Relaxed point defects in Ti3Ge2 (P4/mbm)

Each is one defect in a periodic cell, named by the atoms that it adds and removes. Nearby atoms may have rearranged, and its site needn't be the most stable one. Unless it was free, the lattice is the bulk crystal's, which may come from another functional.

One Ti vacancy (Ge24Ti35, net moment 3.4 μB), relaxed in r2SCAN:
59
Lattice="-6.7685 6.7685 0 0 -6.7685 6.9829 13.537 -6.7685 13.9657" pbc="T T T"
Ge -2.449 0.871 1.742
Ti -3.384 3.384 1.746
Ti 1.176 -2.275 3.488
Ti -1.18 2.272 3.487
Ge 0.897 -4.295 5.236
Ge -0.897 -2.474 5.238
Ge 2.473 -0.902 5.236
Ge -2.477 0.896 5.235
Ti -3.388 3.377 5.225
Ti 0 -0.001 5.396
Ti 2.275 -5.59 6.988
Ti -1.176 -4.494 6.987
Ti 1.145 -2.251 6.998
Ti -2.25 -1.146 7
Ti 4.524 -1.146 6.984
Ti 2.243 1.144 6.989
Ti -1.148 2.239 6.993
Ge 4.293 -5.878 8.738
Ge 0.862 -4.326 8.731
Ge 7.676 -4.279 8.731
Ti 3.369 -3.395 8.735
Ge -0.89 -2.474 8.735
Ge 5.861 -2.489 8.726
Ge -4.319 -0.871 8.733
Ge 2.484 -0.903 8.732
Ti 0.008 0.006 8.729
Ti 2.272 -5.593 10.475
Ti 9.013 -5.622 10.473
Ti 5.625 -4.527 10.476
Ti 1.143 -2.251 10.469
Ti -2.248 -1.144 10.469
Ti 4.526 -1.144 10.468
Ti 6.768 -6.768 12.22
Ge 4.286 -5.868 12.224
Ge 11.064 -5.867 12.221
Ge 0.895 -4.293 12.218
Ge 7.674 -4.282 12.222
Ti 3.384 -3.384 12.22
Ge -0.906 -2.486 12.218
Ge 5.873 -2.476 12.222
Ge 2.483 -0.901 12.216
Ti 7.912 -9.01 13.964
Ti 9.016 -5.624 13.971
Ti 5.626 -4.518 13.971
Ti 7.948 -2.272 13.97
Ti 4.497 -1.175 13.965
Ge 9.244 -7.659 15.702
Ti 6.76 -6.775 15.711
Ge 4.285 -5.866 15.708
Ge 7.659 -4.295 15.705
Ti 3.4 -3.373 15.706
Ge 5.906 -2.442 15.709
Ti 7.917 -9.007 17.447
Ti 9.018 -5.622 17.44
Ti 5.624 -4.517 17.442
Ti 11.262 -7.947 17.452
Ti 6.768 -6.768 19.044
Ti 10.157 -10.146 19.215
Ge 9.245 -7.664 19.205
